Relaxed structures from a DFT study of SiClF adsorbed on Si-terminated IrSi(011) (axes b < a < c)

They can include metastable forms and reference structures, such as a clean host or a free molecule. Learned potentials proposed many of the starting structures, and made any amorphous part.

A slab (ClFIr48Si49), relaxed in rev-vdW-DF2 with the first 48 atoms held:
99
Lattice="13.176 0 0 -5.5698 11.9409 0 0 0 22.5" pbc="T T F"
Si 6.923 2.416 6
Si -0.296 2.818 6
Si 2.237 5.401 6
Si 8.194 5.803 6
Si -2.449 8.386 6
Si 3.507 8.788 6
Si 6.04 11.371 6
Si -1.179 11.774 6
Ir 0.398 0.6 6.788
Ir 4.62 2.107 6.788
Ir 8.888 3.585 6.788
Ir -0.066 5.092 6.788
Ir 4.201 6.571 6.788
Ir 8.423 8.078 6.788
Ir -0.485 9.556 6.788
Ir 3.737 11.063 6.788
Ir 6.696 0.194 7.05
Ir 10.963 1.672 7.05
Ir 2.009 3.179 7.05
Ir 6.277 4.657 7.05
Ir -2.677 6.164 7.05
Ir 1.59 7.643 7.05
Ir 5.812 9.15 7.05
Ir -3.096 10.628 7.05
Si 2.703 0.961 7.837
Si 8.66 1.364 7.837
Si 11.193 3.947 7.837
Si 3.973 4.349 7.837
Si 6.506 6.932 7.837
Si -0.713 7.334 7.837
Si 1.82 9.917 7.837
Si 7.777 10.319 7.837
Si 12.434 0.724 8.916
Si 5.215 1.126 8.916
Si 7.747 3.709 8.916
Si 0.528 4.111 8.916
Si 3.061 6.694 8.916
Si 9.018 7.096 8.916
Si -1.625 9.68 8.916
Si 4.331 10.082 8.916
Ir 10.131 0.415 9.704
Ir 1.222 1.894 9.704
Ir 5.444 3.401 9.704
Ir 9.712 4.879 9.704
Ir 0.758 6.386 9.704
Ir 5.025 7.864 9.704
Ir -3.929 9.371 9.704
Ir 0.339 10.849 9.704
Ir 7.521 1.498 9.907
Ir 2.84 4.491 9.913
Ir 7.117 5.972 9.918
Ir -1.855 7.474 9.915
Ir 2.429 8.945 9.913
Ir 6.662 10.48 9.949
Ir -2.254 11.935 9.907
Ir 11.788 2.972 9.966
Si 3.521 2.275 10.746
Si 9.482 2.665 10.726
Si -1.18 5.274 10.746
Si 4.824 5.639 10.742
Si 0.135 8.622 10.741
Si 2.63 11.227 10.73
Si -4.539 11.619 10.721
Si 7.303 8.249 10.767
Si 0.115 2.143 11.875
Si 6.161 2.513 11.881
Si 8.62 5.142 11.88
Si 1.457 5.493 11.881
Si 3.934 8.118 11.882
Si -3.245 8.474 11.884
Si -0.788 11.099 11.878
Si 5.282 11.465 11.87
Ir -3.118 10.829 12.548
Ir 6.836 0.288 12.579
Ir 2.171 3.275 12.585
Ir 6.316 4.842 12.59
Ir -2.519 6.278 12.621
Ir 1.615 7.833 12.592
Ir 5.964 9.254 12.633
Ir 4.212 1.355 12.811
Ir 11.031 1.817 12.808
Ir 8.413 2.886 12.814
Ir -0.486 4.339 12.786
Ir 3.697 5.869 12.8
Ir 8.003 7.321 12.828
Ir -1.006 8.861 12.791
Ir 3.314 10.312 12.786
Ir 7.505 11.826 13.037
Si 9.05 0.636 13.399
Si 1.911 1.077 13.422
Si 4.431 3.64 13.412
Si 10.353 4.086 13.442
Si -0.258 6.62 13.413
Si 5.666 7.03 13.43
Si 0.972 10.018 13.409
Si 8.223 9.582 13.472
Si 11.924 0.956 14.775
F -0.433 1.919 15.775
Cl 5.146 11.838 16.112

A slab (ClFIr48Si49), relaxed in rev-vdW-DF2 with the first 48 atoms held:
99
Lattice="13.176 0 0 -5.5698 11.9409 0 0 0 22.5" pbc="T T F"
Si 6.923 2.416 6
Si -0.296 2.818 6
Si 2.237 5.401 6
Si 8.194 5.803 6
Si -2.449 8.386 6
Si 3.507 8.788 6
Si 6.04 11.371 6
Si -1.179 11.774 6
Ir 0.398 0.6 6.788
Ir 4.62 2.107 6.788
Ir 8.888 3.585 6.788
Ir -0.066 5.092 6.788
Ir 4.201 6.571 6.788
Ir 8.423 8.078 6.788
Ir -0.485 9.556 6.788
Ir 3.737 11.063 6.788
Ir 6.696 0.194 7.05
Ir 10.963 1.672 7.05
Ir 2.009 3.179 7.05
Ir 6.277 4.657 7.05
Ir -2.677 6.164 7.05
Ir 1.59 7.643 7.05
Ir 5.812 9.15 7.05
Ir -3.096 10.628 7.05
Si 2.703 0.961 7.837
Si 8.66 1.364 7.837
Si 11.193 3.947 7.837
Si 3.973 4.349 7.837
Si 6.506 6.932 7.837
Si -0.713 7.334 7.837
Si 1.82 9.917 7.837
Si 7.777 10.319 7.837
Si 12.434 0.724 8.916
Si 5.215 1.126 8.916
Si 7.747 3.709 8.916
Si 0.528 4.111 8.916
Si 3.061 6.694 8.916
Si 9.018 7.096 8.916
Si -1.625 9.68 8.916
Si 4.331 10.082 8.916
Ir 10.131 0.415 9.704
Ir 1.222 1.894 9.704
Ir 5.444 3.401 9.704
Ir 9.712 4.879 9.704
Ir 0.758 6.386 9.704
Ir 5.025 7.864 9.704
Ir -3.929 9.371 9.704
Ir 0.339 10.849 9.704
Ir 7.545 1.524 9.95
Ir -1.37 2.979 9.906
Ir 2.835 4.483 9.906
Ir -1.847 7.476 9.913
Ir 2.43 8.957 9.918
Ir 6.634 10.459 9.915
Ir -2.258 11.93 9.912
Ir 7.101 5.957 9.965
Si 3.513 2.271 10.729
Si 9.521 2.663 10.719
Si -1.165 5.259 10.745
Si 4.795 5.65 10.726
Si 7.309 8.258 10.745
Si 0.138 8.624 10.741
Si -4.552 11.607 10.74
Si 2.616 11.233 10.766
Si 0.094 2.141 11.877
Si 6.162 2.506 11.869
Si 8.603 5.127 11.874
Si 1.473 5.495 11.881
Si 3.931 8.125 11.879
Si -3.231 8.476 11.881
Si -0.754 11.101 11.882
Si 5.243 11.456 11.883
Ir 10.939 1.87 12.546
Ir 6.845 0.295 12.633
Ir 2.147 3.27 12.577
Ir -2.517 6.257 12.583
Ir 1.628 7.825 12.589
Ir 5.969 9.261 12.619
Ir -3.073 10.815 12.59
Ir 4.195 1.354 12.785
Ir -0.476 4.338 12.81
Ir 6.342 4.8 12.806
Ir 3.725 5.868 12.813
Ir 8.001 7.322 12.785
Ir -0.991 8.851 12.798
Ir 3.315 10.304 12.827
Ir 7.482 11.843 12.79
Ir 8.385 2.866 13.032
Si 1.853 1.059 13.408
Si 4.362 3.619 13.399
Si 10.398 4.059 13.42
Si -0.258 6.623 13.412
Si 5.665 7.069 13.442
Si 8.23 9.602 13.412
Si 0.977 10.012 13.43
Si 9.105 0.623 13.471
Si 7.238 3.938 14.771
F 8.057 4.897 15.774
Cl 6.029 2.876 16.105

A slab (ClFIr48Si49), relaxed in rev-vdW-DF2 with the first 48 atoms held:
99
Lattice="13.176 0 0 -5.5698 11.9409 0 0 0 22.5" pbc="T T F"
Si 6.923 2.416 6
Si -0.296 2.818 6
Si 2.237 5.401 6
Si 8.194 5.803 6
Si -2.449 8.386 6
Si 3.507 8.788 6
Si 6.04 11.371 6
Si -1.179 11.774 6
Ir 0.398 0.6 6.788
Ir 4.62 2.107 6.788
Ir 8.888 3.585 6.788
Ir -0.066 5.092 6.788
Ir 4.201 6.571 6.788
Ir 8.423 8.078 6.788
Ir -0.485 9.556 6.788
Ir 3.737 11.063 6.788
Ir 6.696 0.194 7.05
Ir 10.963 1.672 7.05
Ir 2.009 3.179 7.05
Ir 6.277 4.657 7.05
Ir -2.677 6.164 7.05
Ir 1.59 7.643 7.05
Ir 5.812 9.15 7.05
Ir -3.096 10.628 7.05
Si 2.703 0.961 7.837
Si 8.66 1.364 7.837
Si 11.193 3.947 7.837
Si 3.973 4.349 7.837
Si 6.506 6.932 7.837
Si -0.713 7.334 7.837
Si 1.82 9.917 7.837
Si 7.777 10.319 7.837
Si 12.434 0.724 8.916
Si 5.215 1.126 8.916
Si 7.747 3.709 8.916
Si 0.528 4.111 8.916
Si 3.061 6.694 8.916
Si 9.018 7.096 8.916
Si -1.625 9.68 8.916
Si 4.331 10.082 8.916
Ir 10.131 0.415 9.704
Ir 1.222 1.894 9.704
Ir 5.444 3.401 9.704
Ir 9.712 4.879 9.704
Ir 0.758 6.386 9.704
Ir 5.025 7.864 9.704
Ir -3.929 9.371 9.704
Ir 0.339 10.849 9.704
Ir 7.524 1.51 9.907
Ir -1.376 2.98 9.913
Ir 2.835 4.489 9.913
Ir 7.11 5.957 9.907
Ir -1.841 7.482 9.918
Ir 2.436 8.975 9.949
Ir -2.257 11.926 9.915
Ir 6.641 10.446 9.966
Si 3.512 2.275 10.742
Si 9.504 2.66 10.746
Si -1.173 5.263 10.742
Si 4.818 5.637 10.73
Si 7.339 8.227 10.726
Si 2.634 11.246 10.722
Si -4.536 11.608 10.746
Si 0.144 8.613 10.767
Si 0.118 2.15 11.881
Si 6.147 2.486 11.878
Si 8.604 5.153 11.881
Si 1.45 5.505 11.882
Si 3.912 8.14 11.869
Si -3.228 8.493 11.88
Si -0.763 11.09 11.884
Si 5.255 11.46 11.874
Ir 6.887 0.26 12.549
Ir 10.982 1.86 12.585
Ir 2.171 3.282 12.592
Ir 6.303 4.824 12.579
Ir -2.526 6.279 12.591
Ir 1.621 7.824 12.633
Ir -3.059 10.819 12.62
Ir 4.211 1.341 12.792
Ir 8.379 2.898 12.811
Ir -0.489 4.339 12.801
Ir 3.7 5.87 12.786
Ir 7.99 7.351 12.815
Ir -0.993 8.855 12.828
Ir 5.916 9.273 12.806
Ir 7.5 11.842 12.786
Ir 3.3 10.308 13.038
Si 9.1 0.695 13.422
Si 1.864 1.072 13.413
Si 4.423 3.623 13.409
Si 10.358 4.062 13.412
Si -0.269 6.614 13.43
Si 5.682 6.979 13.4
Si 8.258 9.617 13.442
Si 0.963 10.01 13.472
Si 4.76 9.718 14.774
F 5.286 10.865 15.777
Cl 4.319 8.171 16.107

A slab (ClFIr48Si49), relaxed in rev-vdW-DF2 with the first 48 atoms held:
99
Lattice="13.176 0 0 -5.5698 11.9409 0 0 0 22.5" pbc="T T F"
Si 6.923 2.416 6
Si -0.296 2.818 6
Si 2.237 5.401 6
Si 8.194 5.803 6
Si -2.449 8.386 6
Si 3.507 8.788 6
Si 6.04 11.371 6
Si -1.179 11.774 6
Ir 0.398 0.6 6.788
Ir 4.62 2.107 6.788
Ir 8.888 3.585 6.788
Ir -0.066 5.092 6.788
Ir 4.201 6.571 6.788
Ir 8.423 8.078 6.788
Ir -0.485 9.556 6.788
Ir 3.737 11.063 6.788
Ir 6.696 0.194 7.05
Ir 10.963 1.672 7.05
Ir 2.009 3.179 7.05
Ir 6.277 4.657 7.05
Ir -2.677 6.164 7.05
Ir 1.59 7.643 7.05
Ir 5.812 9.15 7.05
Ir -3.096 10.628 7.05
Si 2.703 0.961 7.837
Si 8.66 1.364 7.837
Si 11.193 3.947 7.837
Si 3.973 4.349 7.837
Si 6.506 6.932 7.837
Si -0.713 7.334 7.837
Si 1.82 9.917 7.837
Si 7.777 10.319 7.837
Si 12.434 0.724 8.916
Si 5.215 1.126 8.916
Si 7.747 3.709 8.916
Si 0.528 4.111 8.916
Si 3.061 6.694 8.916
Si 9.018 7.096 8.916
Si -1.625 9.68 8.916
Si 4.331 10.082 8.916
Ir 10.131 0.415 9.704
Ir 1.222 1.894 9.704
Ir 5.444 3.401 9.704
Ir 9.712 4.879 9.704
Ir 0.758 6.386 9.704
Ir 5.025 7.864 9.704
Ir -3.929 9.371 9.704
Ir 0.339 10.849 9.704
Ir -1.374 2.97 9.916
Ir 2.838 4.498 9.905
Ir 7.114 5.965 9.912
Ir -1.85 7.476 9.915
Ir 2.423 8.941 9.905
Ir 6.649 10.467 9.918
Ir 3.323 0.024 9.956
Ir 7.524 1.488 9.97
Si 3.513 2.297 10.712
Si 9.523 2.652 10.749
Si -1.175 5.26 10.741
Si 4.818 5.647 10.745
Si 7.316 8.249 10.742
Si 0.133 8.623 10.73
Si 2.653 11.211 10.725
Si -4.542 11.597 10.769
Si 0.118 2.133 11.884
Si 6.144 2.497 11.875
Si 8.607 5.134 11.881
Si 1.46 5.469 11.878
Si 3.92 8.139 11.88
Si -3.237 8.492 11.883
Si -0.767 11.12 11.872
Si 5.264 11.479 11.879
Ir 2.197 3.244 12.547
Ir 11 1.865 12.625
Ir 6.295 4.845 12.58
Ir -2.516 6.267 12.591
Ir 1.619 7.809 12.575
Ir 5.965 9.264 12.591
Ir -3.064 10.808 12.639
Ir 6.798 0.311 12.845
Ir 8.383 2.886 12.79
Ir -0.476 4.327 12.792
Ir 3.693 5.885 12.811
Ir 8.001 7.323 12.8
Ir -0.985 8.852 12.79
Ir 3.306 10.338 12.811
Ir 7.498 11.841 12.83
Ir 4.181 1.345 13.005
Si 9.145 0.661 13.444
Si 4.41 3.677 13.404
Si 10.354 4.059 13.416
Si -0.263 6.607 13.408
Si 5.673 7.046 13.412
Si 8.222 9.598 13.43
Si 0.998 9.957 13.402
Si 1.847 1.055 13.473
Si 5.61 0.8 14.784
F -0.378 11.562 15.805
Cl 6.272 2.276 16.088

A slab (ClFIr48Si49), relaxed in rev-vdW-DF2 with the first 48 atoms held:
99
Lattice="13.176 0 0 -5.5698 11.9409 0 0 0 22.5" pbc="T T F"
Si 6.923 2.416 6
Si -0.296 2.818 6
Si 2.237 5.401 6
Si 8.194 5.803 6
Si -2.449 8.386 6
Si 3.507 8.788 6
Si 6.04 11.371 6
Si -1.179 11.774 6
Ir 0.398 0.6 6.788
Ir 4.62 2.107 6.788
Ir 8.888 3.585 6.788
Ir -0.066 5.092 6.788
Ir 4.201 6.571 6.788
Ir 8.423 8.078 6.788
Ir -0.485 9.556 6.788
Ir 3.737 11.063 6.788
Ir 6.696 0.194 7.05
Ir 10.963 1.672 7.05
Ir 2.009 3.179 7.05
Ir 6.277 4.657 7.05
Ir -2.677 6.164 7.05
Ir 1.59 7.643 7.05
Ir 5.812 9.15 7.05
Ir -3.096 10.628 7.05
Si 2.703 0.961 7.837
Si 8.66 1.364 7.837
Si 11.193 3.947 7.837
Si 3.973 4.349 7.837
Si 6.506 6.932 7.837
Si -0.713 7.334 7.837
Si 1.82 9.917 7.837
Si 7.777 10.319 7.837
Si 12.434 0.724 8.916
Si 5.215 1.126 8.916
Si 7.747 3.709 8.916
Si 0.528 4.111 8.916
Si 3.061 6.694 8.916
Si 9.018 7.096 8.916
Si -1.625 9.68 8.916
Si 4.331 10.082 8.916
Ir 10.131 0.415 9.704
Ir 1.222 1.894 9.704
Ir 5.444 3.401 9.704
Ir 9.712 4.879 9.704
Ir 0.758 6.386 9.704
Ir 5.025 7.864 9.704
Ir -3.929 9.371 9.704
Ir 0.339 10.849 9.704
Ir 7.531 1.51 9.917
Ir 7.115 5.954 9.915
Ir -1.849 7.482 9.905
Ir 2.427 8.949 9.911
Ir 6.638 10.46 9.914
Ir -2.264 11.925 9.904
Ir -1.364 3.007 9.956
Ir 2.836 4.471 9.969
Si 3.535 2.253 10.723
Si -1.174 5.281 10.709
Si 4.835 5.636 10.745
Si 7.314 8.243 10.737
Si 0.13 8.631 10.742
Si 2.629 11.232 10.739
Si -4.555 11.607 10.727
Si 9.516 2.64 10.766
Si 0.109 2.153 11.87
Si 6.141 2.513 11.877
Si 8.601 5.107 11.882
Si 1.451 5.471 11.873
Si 3.913 8.109 11.88
Si -3.232 8.444 11.876
Si -0.774 11.114 11.879
Si 5.246 11.466 11.882
Ir -2.497 6.218 12.542
Ir 6.842 0.297 12.585
Ir 10.988 1.841 12.635
Ir 6.306 4.84 12.619
Ir 1.601 7.82 12.575
Ir 5.967 9.241 12.585
Ir -3.076 10.783 12.568
Ir 4.183 1.372 12.807
Ir 8.375 2.875 12.825
Ir 2.104 3.284 12.839
Ir 3.69 5.86 12.784
Ir 8.006 7.301 12.786
Ir -1 8.859 12.806
Ir 3.308 10.297 12.795
Ir 7.497 11.826 12.784
Ir -0.512 4.318 12.998
Si 9.098 0.632 13.428
Si 1.874 0.99 13.4
Si 4.452 3.635 13.442
Si -0.284 6.651 13.401
Si 5.661 7.033 13.414
Si 8.22 9.581 13.405
Si 0.979 10.021 13.41
Si 10.33 4.03 13.471
Si 0.915 3.774 14.779
F 0.495 2.595 15.799
Cl 1.582 5.248 16.083
